Relaxed structures from a DFT study of WCl5 adsorbed on 4H-SiC(0001), with one H on each top Si atom

They can include metastable forms and reference structures, such as a clean host or a free molecule. Learned potentials proposed many of the starting structures, and made any amorphous part.

A slab (C48Cl5H24Si48W, net moment 1 μB), relaxed in r2SCAN+rVV10 with the first 36 atoms held:
126
Lattice="10.6518 0 0 -5.3259 9.2248 0 0 0 32" pbc="T T F"
H 0 0 5
H 5.326 0 5
H 2.663 1.537 5
H 7.989 1.537 5
H 0 3.075 5
H 5.326 3.075 5
H -2.663 4.612 5
H 2.663 4.612 5
H 0 6.15 5
H 5.326 6.15 5
H -2.663 7.687 5
H 2.663 7.687 5
C 0 0 6.098
C 5.326 0 6.098
C 2.663 1.537 6.098
C 7.989 1.537 6.098
C 0 3.075 6.098
C 5.326 3.075 6.098
C -2.663 4.612 6.098
C 2.663 4.612 6.098
C 0 6.15 6.098
C 5.326 6.15 6.098
C -2.663 7.687 6.098
C 2.663 7.687 6.098
Si 3.551 0 6.729
Si 8.877 0 6.729
Si 0.888 1.537 6.729
Si 6.213 1.537 6.729
Si -1.775 3.075 6.729
Si 3.551 3.075 6.729
Si 0.888 4.612 6.729
Si 6.213 4.612 6.729
Si -1.775 6.15 6.729
Si 3.551 6.15 6.729
Si -4.438 7.687 6.729
Si 0.888 7.687 6.729
C 3.551 0 8.617
C 8.877 0 8.617
C 0.888 1.537 8.617
C 6.214 1.537 8.617
C -1.775 3.075 8.617
C 3.551 3.075 8.617
C 0.888 4.612 8.617
C 6.214 4.612 8.617
C -1.775 6.15 8.617
C 3.551 6.15 8.617
C -4.438 7.687 8.617
C 0.888 7.687 8.617
Si 0 0 9.246
Si 5.326 0 9.246
Si 2.663 1.537 9.246
Si 7.989 1.537 9.246
Si 0 3.075 9.246
Si 5.326 3.075 9.246
Si -2.663 4.612 9.246
Si 2.663 4.612 9.246
Si 0 6.15 9.246
Si 5.326 6.15 9.246
Si -2.663 7.687 9.246
Si 2.663 7.687 9.246
C 0 0 11.129
C 5.326 0 11.13
C 2.663 1.537 11.129
C 7.989 1.537 11.129
C 0 3.075 11.129
C 5.326 3.075 11.129
C -2.663 4.612 11.13
C 2.663 4.612 11.129
C 0 6.15 11.129
C 5.326 6.15 11.129
C -2.663 7.687 11.129
C 2.663 7.687 11.129
Si 1.776 0 11.764
Si 7.101 0 11.764
Si -0.888 1.537 11.763
Si 4.439 1.537 11.764
Si 1.776 3.075 11.763
Si 7.101 3.075 11.764
Si -0.887 4.612 11.764
Si 4.438 4.612 11.764
Si -3.55 6.15 11.764
Si 1.776 6.15 11.764
Si -0.887 7.687 11.764
Si 4.438 7.687 11.763
C 1.775 0 13.655
C 7.102 0 13.657
C -0.887 1.536 13.655
C 4.439 1.538 13.657
C 1.776 3.075 13.655
C 7.102 3.075 13.657
C -0.887 4.612 13.657
C 4.438 4.612 13.655
C -3.551 6.15 13.657
C 1.776 6.15 13.655
C -0.887 7.688 13.656
C 4.438 7.688 13.655
Si 0.001 -0.001 14.273
Si 5.326 0 14.275
Si 2.663 1.537 14.274
Si 7.989 1.537 14.274
Si 0.001 3.073 14.269
Si 5.326 3.075 14.274
Si -2.663 4.612 14.271
Si 2.662 4.612 14.273
Si 5.325 6.15 14.269
Si 0.001 6.15 14.273
Si -2.662 7.688 14.273
Si 2.663 7.687 14.274
H 5.328 0.003 15.764
H 2.662 1.536 15.764
H 7.991 1.54 15.765
H 0.004 3.066 15.759
H 5.327 3.078 15.765
H -2.663 4.611 15.763
H 2.66 4.612 15.764
H 5.317 6.149 15.759
H 0.004 6.151 15.762
H -2.664 7.691 15.762
H 2.663 7.686 15.764
H -5.324 9.222 15.764
Cl -0.546 4.482 18.299
Cl 6.838 6.346 18.302
Cl -0.897 7.665 18.303
W -1.909 5.886 19.377
Cl 7.715 4.088 20.399
Cl -1.413 6.769 21.36

A slab (C48Cl5H24Si48W, net moment 1 μB), relaxed in r2SCAN+rVV10 with the first 36 atoms held:
126
Lattice="10.6518 0 0 -5.3259 9.2248 0 0 0 32" pbc="T T F"
H 0 0 5
H 5.326 0 5
H 2.663 1.537 5
H 7.989 1.537 5
H 0 3.075 5
H 5.326 3.075 5
H -2.663 4.612 5
H 2.663 4.612 5
H 0 6.15 5
H 5.326 6.15 5
H -2.663 7.687 5
H 2.663 7.687 5
C 0 0 6.098
C 5.326 0 6.098
C 2.663 1.537 6.098
C 7.989 1.537 6.098
C 0 3.075 6.098
C 5.326 3.075 6.098
C -2.663 4.612 6.098
C 2.663 4.612 6.098
C 0 6.15 6.098
C 5.326 6.15 6.098
C -2.663 7.687 6.098
C 2.663 7.687 6.098
Si 3.551 0 6.729
Si 8.877 0 6.729
Si 0.888 1.537 6.729
Si 6.213 1.537 6.729
Si -1.775 3.075 6.729
Si 3.551 3.075 6.729
Si 0.888 4.612 6.729
Si 6.213 4.612 6.729
Si -1.775 6.15 6.729
Si 3.551 6.15 6.729
Si -4.438 7.687 6.729
Si 0.888 7.687 6.729
C 3.551 0 8.617
C 8.877 0 8.617
C 0.888 1.537 8.617
C 6.214 1.537 8.617
C -1.775 3.075 8.617
C 3.551 3.075 8.617
C 0.888 4.612 8.617
C 6.214 4.612 8.617
C -1.775 6.15 8.617
C 3.551 6.15 8.617
C -4.438 7.687 8.617
C 0.888 7.687 8.617
Si 0 0 9.246
Si 5.326 0 9.246
Si 2.663 1.537 9.246
Si 7.989 1.537 9.246
Si 0 3.075 9.246
Si 5.326 3.075 9.246
Si -2.663 4.612 9.246
Si 2.663 4.612 9.246
Si 0 6.15 9.246
Si 5.326 6.15 9.246
Si -2.663 7.687 9.246
Si 2.663 7.687 9.246
C 0 0 11.129
C 5.326 0 11.129
C 2.663 1.537 11.13
C 7.989 1.537 11.129
C 0 3.075 11.129
C 5.326 3.075 11.129
C -2.663 4.612 11.129
C 2.663 4.612 11.129
C 0 6.149 11.129
C 5.326 6.15 11.129
C -2.663 7.687 11.13
C 2.663 7.687 11.129
Si 1.776 0 11.764
Si 7.102 0 11.764
Si -0.887 1.537 11.764
Si 4.438 1.537 11.764
Si 1.775 3.075 11.765
Si 7.101 3.075 11.763
Si -0.888 4.612 11.763
Si 4.438 4.613 11.763
Si -3.551 6.15 11.765
Si 1.775 6.15 11.763
Si -0.888 7.687 11.764
Si 4.439 7.687 11.764
C 1.776 0 13.656
C 7.102 0 13.656
C -0.887 1.537 13.655
C 4.439 1.537 13.656
C 1.775 3.075 13.658
C 7.101 3.075 13.655
C -0.888 4.611 13.655
C 4.438 4.613 13.655
C -3.55 6.15 13.658
C 1.775 6.149 13.655
C -0.887 7.687 13.656
C 4.439 7.687 13.655
Si 0 0 14.274
Si 5.327 0 14.271
Si 2.663 1.537 14.274
Si 7.989 1.538 14.273
Si -0.001 3.074 14.274
Si 5.325 3.076 14.269
Si -2.663 4.611 14.273
Si 2.663 4.613 14.273
Si 0 6.148 14.269
Si 5.325 6.15 14.274
Si -2.663 7.687 14.274
Si 2.664 7.687 14.273
H 0.004 0 15.763
H 5.325 0 15.762
H 2.666 1.536 15.765
H 7.991 1.54 15.762
H -0.002 3.074 15.765
H 5.321 3.082 15.759
H 2.663 4.616 15.764
H 7.989 4.609 15.764
H -0.005 6.142 15.758
H 5.324 6.15 15.765
H -2.66 7.688 15.765
H 2.665 7.684 15.762
Cl 8.855 0.004 18.309
Cl 6.264 1.886 18.303
Cl 0.938 7.348 18.306
W 6.806 0.005 19.381
Cl 4.734 0.005 20.4
Cl 7.815 0 21.366

A slab (C48Cl5H24Si48W, net moment 1 μB), relaxed in r2SCAN+rVV10 with the first 36 atoms held:
126
Lattice="10.6518 0 0 -5.3259 9.2248 0 0 0 32" pbc="T T F"
H 0 0 5
H 5.326 0 5
H 2.663 1.537 5
H 7.989 1.537 5
H 0 3.075 5
H 5.326 3.075 5
H -2.663 4.612 5
H 2.663 4.612 5
H 0 6.15 5
H 5.326 6.15 5
H -2.663 7.687 5
H 2.663 7.687 5
C 0 0 6.098
C 5.326 0 6.098
C 2.663 1.537 6.098
C 7.989 1.537 6.098
C 0 3.075 6.098
C 5.326 3.075 6.098
C -2.663 4.612 6.098
C 2.663 4.612 6.098
C 0 6.15 6.098
C 5.326 6.15 6.098
C -2.663 7.687 6.098
C 2.663 7.687 6.098
Si 3.551 0 6.729
Si 8.877 0 6.729
Si 0.888 1.537 6.729
Si 6.213 1.537 6.729
Si -1.775 3.075 6.729
Si 3.551 3.075 6.729
Si 0.888 4.612 6.729
Si 6.213 4.612 6.729
Si -1.775 6.15 6.729
Si 3.551 6.15 6.729
Si -4.438 7.687 6.729
Si 0.888 7.687 6.729
C 3.551 0 8.617
C 8.877 0 8.617
C 0.888 1.537 8.617
C 6.214 1.537 8.617
C -1.775 3.075 8.617
C 3.551 3.075 8.617
C 0.888 4.612 8.617
C 6.214 4.612 8.617
C -1.775 6.15 8.617
C 3.551 6.15 8.617
C -4.438 7.687 8.617
C 0.888 7.687 8.617
Si 0 0 9.246
Si 5.326 0 9.246
Si 2.663 1.537 9.246
Si 7.989 1.537 9.246
Si 0 3.075 9.246
Si 5.326 3.075 9.246
Si -2.663 4.612 9.246
Si 2.663 4.612 9.246
Si 0 6.149 9.246
Si 5.326 6.15 9.246
Si -2.663 7.687 9.246
Si 2.663 7.687 9.246
C 0 0 11.13
C 5.326 0 11.129
C 2.663 1.537 11.129
C 7.989 1.537 11.13
C 0 3.075 11.129
C 5.326 3.075 11.13
C -2.663 4.612 11.129
C 2.663 4.612 11.129
C 0 6.149 11.129
C 5.326 6.15 11.129
C -2.663 7.687 11.129
C 2.663 7.687 11.129
Si 1.775 0 11.764
Si 7.102 0 11.764
Si -0.888 1.537 11.765
Si 4.439 1.537 11.764
Si 1.775 3.075 11.763
Si 7.102 3.075 11.765
Si -0.887 4.612 11.764
Si 4.438 4.612 11.763
Si -3.55 6.15 11.764
Si 1.775 6.15 11.763
Si -0.888 7.687 11.763
Si 4.439 7.687 11.764
C 1.775 0 13.656
C 7.102 -0.001 13.656
C -0.888 1.537 13.658
C 4.439 1.537 13.657
C 1.775 3.074 13.655
C 7.101 3.075 13.657
C -0.887 4.612 13.656
C 4.438 4.613 13.655
C 1.775 6.15 13.655
C -3.55 6.15 13.655
C -0.888 7.686 13.655
C 4.439 7.687 13.656
Si 0 0 14.274
Si 2.663 1.537 14.272
Si 7.988 1.538 14.276
Si 0 3.075 14.274
Si 5.326 3.075 14.272
Si -2.663 4.613 14.274
Si 2.662 4.612 14.27
Si 0 6.149 14.273
Si 5.327 6.15 14.271
Si -2.663 7.687 14.273
Si 2.664 7.686 14.273
Si 0.001 9.223 14.27
H 2.661 1.539 15.763
H 7.985 1.537 15.767
H 0.001 3.076 15.765
H 5.323 3.078 15.762
H -2.661 4.618 15.764
H 2.658 4.61 15.76
H 0 6.151 15.763
H 5.331 6.152 15.761
H -2.661 7.688 15.764
H 2.665 7.684 15.764
H -5.325 9.223 15.764
H 0.003 9.217 15.759
Cl 4.542 1.307 18.321
Cl 6.935 3.428 18.42
Cl 4.174 5.054 18.367
W 4.867 3.217 19.433
Cl 2.776 2.997 20.388
Cl 5.815 3.299 21.447

A slab (C48Cl5H24Si48W, net moment 1 μB), relaxed in r2SCAN+rVV10 with the first 36 atoms held:
126
Lattice="10.6518 0 0 -5.3259 9.2248 0 0 0 32" pbc="T T F"
H 0 0 5
H 5.326 0 5
H 2.663 1.537 5
H 7.989 1.537 5
H 0 3.075 5
H 5.326 3.075 5
H -2.663 4.612 5
H 2.663 4.612 5
H 0 6.15 5
H 5.326 6.15 5
H -2.663 7.687 5
H 2.663 7.687 5
C 0 0 6.098
C 5.326 0 6.098
C 2.663 1.537 6.098
C 7.989 1.537 6.098
C 0 3.075 6.098
C 5.326 3.075 6.098
C -2.663 4.612 6.098
C 2.663 4.612 6.098
C 0 6.15 6.098
C 5.326 6.15 6.098
C -2.663 7.687 6.098
C 2.663 7.687 6.098
Si 3.551 0 6.729
Si 8.877 0 6.729
Si 0.888 1.537 6.729
Si 6.213 1.537 6.729
Si -1.775 3.075 6.729
Si 3.551 3.075 6.729
Si 0.888 4.612 6.729
Si 6.213 4.612 6.729
Si -1.775 6.15 6.729
Si 3.551 6.15 6.729
Si -4.438 7.687 6.729
Si 0.888 7.687 6.729
C 3.551 0 8.617
C 8.877 0 8.617
C 0.888 1.537 8.617
C 6.214 1.537 8.617
C -1.775 3.075 8.617
C 3.551 3.075 8.617
C 0.888 4.612 8.617
C 6.214 4.612 8.617
C -1.775 6.15 8.617
C 3.551 6.15 8.617
C -4.438 7.687 8.617
C 0.888 7.687 8.617
Si 0 0 9.246
Si 5.326 0 9.246
Si 2.663 1.537 9.246
Si 7.989 1.538 9.245
Si 0 3.075 9.246
Si 5.326 3.075 9.246
Si -2.663 4.612 9.246
Si 2.663 4.612 9.246
Si 0 6.15 9.246
Si 5.326 6.15 9.246
Si -2.663 7.687 9.246
Si 2.663 7.687 9.246
C 0 0 11.129
C 5.326 0 11.13
C 2.663 1.538 11.13
C 7.989 1.538 11.129
C 0 3.075 11.129
C 5.326 3.075 11.129
C -2.663 4.612 11.129
C 2.663 4.612 11.129
C 0 6.15 11.13
C 5.326 6.15 11.129
C -2.663 7.687 11.13
C 2.663 7.687 11.129
Si 1.775 0 11.764
Si 7.101 0 11.764
Si -0.888 1.538 11.763
Si 4.438 1.538 11.764
Si 1.775 3.075 11.764
Si 7.102 3.075 11.763
Si -0.888 4.612 11.765
Si 4.438 4.613 11.763
Si -3.551 6.15 11.764
Si 1.775 6.15 11.765
Si -0.887 7.687 11.765
Si 4.438 7.687 11.763
C 1.775 0 13.657
C 7.102 0 13.655
C -0.888 1.538 13.655
C 4.439 1.538 13.657
C 1.775 3.075 13.657
C 7.102 3.075 13.655
C -0.888 4.612 13.657
C 4.438 4.614 13.655
C -3.551 6.15 13.655
C 1.775 6.15 13.657
C -0.887 7.687 13.656
C 4.438 7.687 13.655
Si 5.327 0 14.274
Si 10.65 0 14.269
Si 2.663 1.538 14.271
Si 7.988 1.538 14.273
Si 0 3.075 14.274
Si 5.327 3.077 14.269
Si -2.663 4.613 14.274
Si 2.663 4.612 14.274
Si 0 6.15 14.275
Si 5.326 6.151 14.273
Si -2.663 7.687 14.274
Si 2.662 7.688 14.274
H 5.329 -0.001 15.763
H 10.642 0.001 15.759
H 2.662 1.539 15.763
H 7.987 1.538 15.764
H 0.001 3.072 15.765
H 5.33 3.084 15.759
H -2.664 4.613 15.764
H 2.665 4.61 15.765
H 0.002 6.147 15.764
H 5.327 6.152 15.764
H -2.664 7.684 15.763
H 2.663 7.689 15.764
Cl 4.743 1.701 18.305
Cl -0.924 7.743 18.32
Cl -3.846 9.053 18.298
W 3.377 0.297 19.381
Cl 2.342 2.099 20.39
Cl -1.455 8.654 21.372

A slab (C48Cl5H24Si48W, net moment 1 μB), relaxed in r2SCAN+rVV10 with the first 36 atoms held:
126
Lattice="10.6518 0 0 -5.3259 9.2248 0 0 0 32" pbc="T T F"
H 0 0 5
H 5.326 0 5
H 2.663 1.537 5
H 7.989 1.537 5
H 0 3.075 5
H 5.326 3.075 5
H -2.663 4.612 5
H 2.663 4.612 5
H 0 6.15 5
H 5.326 6.15 5
H -2.663 7.687 5
H 2.663 7.687 5
C 0 0 6.098
C 5.326 0 6.098
C 2.663 1.537 6.098
C 7.989 1.537 6.098
C 0 3.075 6.098
C 5.326 3.075 6.098
C -2.663 4.612 6.098
C 2.663 4.612 6.098
C 0 6.15 6.098
C 5.326 6.15 6.098
C -2.663 7.687 6.098
C 2.663 7.687 6.098
Si 3.551 0 6.729
Si 8.877 0 6.729
Si 0.888 1.537 6.729
Si 6.213 1.537 6.729
Si -1.775 3.075 6.729
Si 3.551 3.075 6.729
Si 0.888 4.612 6.729
Si 6.213 4.612 6.729
Si -1.775 6.15 6.729
Si 3.551 6.15 6.729
Si -4.438 7.687 6.729
Si 0.888 7.687 6.729
C 3.551 0 8.617
C 8.877 0 8.617
C 0.888 1.537 8.617
C 6.214 1.537 8.617
C -1.775 3.075 8.617
C 3.551 3.075 8.617
C 0.888 4.612 8.617
C 6.214 4.612 8.617
C -1.775 6.15 8.617
C 3.551 6.15 8.617
C -4.438 7.687 8.617
C 0.888 7.687 8.617
Si 0 0 9.246
Si 5.326 0 9.246
Si 2.663 1.537 9.246
Si 7.989 1.537 9.246
Si 0 3.075 9.246
Si 5.326 3.075 9.246
Si -2.663 4.612 9.246
Si 2.663 4.612 9.246
Si 0 6.15 9.246
Si 5.326 6.15 9.246
Si -2.663 7.687 9.246
Si 2.663 7.687 9.246
C 0 0 11.129
C 5.326 0 11.13
C 2.663 1.537 11.129
C 7.989 1.538 11.129
C 0 3.075 11.129
C 5.326 3.075 11.13
C -2.663 4.612 11.129
C 2.663 4.612 11.129
C 0 6.15 11.129
C 5.326 6.15 11.129
C -2.663 7.687 11.13
C 2.663 7.687 11.129
Si 1.776 0 11.764
Si 7.102 0 11.764
Si -0.888 1.538 11.763
Si 4.439 1.538 11.764
Si 1.775 3.075 11.764
Si 7.102 3.075 11.764
Si -0.888 4.612 11.763
Si 4.438 4.612 11.764
Si -3.55 6.15 11.764
Si 1.776 6.15 11.763
Si -0.887 7.687 11.764
Si 4.438 7.687 11.764
C 1.775 0 13.657
C 7.102 0 13.655
C -0.888 1.538 13.655
C 4.439 1.538 13.656
C 1.775 3.075 13.655
C 7.102 3.075 13.657
C -0.888 4.611 13.655
C 4.439 4.613 13.657
C -3.55 6.15 13.657
C 1.776 6.149 13.655
C -0.887 7.687 13.657
C 4.438 7.687 13.656
Si 5.327 0.001 14.273
Si 10.651 0 14.27
Si 2.663 1.538 14.273
Si 7.989 1.537 14.274
Si 0.001 3.074 14.273
Si 5.326 3.075 14.275
Si -2.663 4.612 14.274
Si 2.663 4.612 14.274
Si 0.001 6.148 14.269
Si 5.326 6.15 14.274
Si -2.663 7.687 14.271
Si 2.662 7.687 14.273
H 5.33 0.001 15.762
H 2.662 1.541 15.762
H 7.988 1.536 15.764
H 0.002 3.073 15.764
H 5.329 3.079 15.764
H -2.66 4.614 15.765
H 2.662 4.611 15.764
H 0.004 6.141 15.759
H 5.327 6.152 15.765
H -2.664 7.687 15.763
H 2.66 7.687 15.764
H 5.318 9.224 15.76
Cl 1.512 0.231 18.326
Cl 4.442 1.517 18.29
Cl -0.571 7.551 18.293
W -1.902 8.977 19.381
Cl -2.943 7.201 20.427
Cl 3.944 0.645 21.355
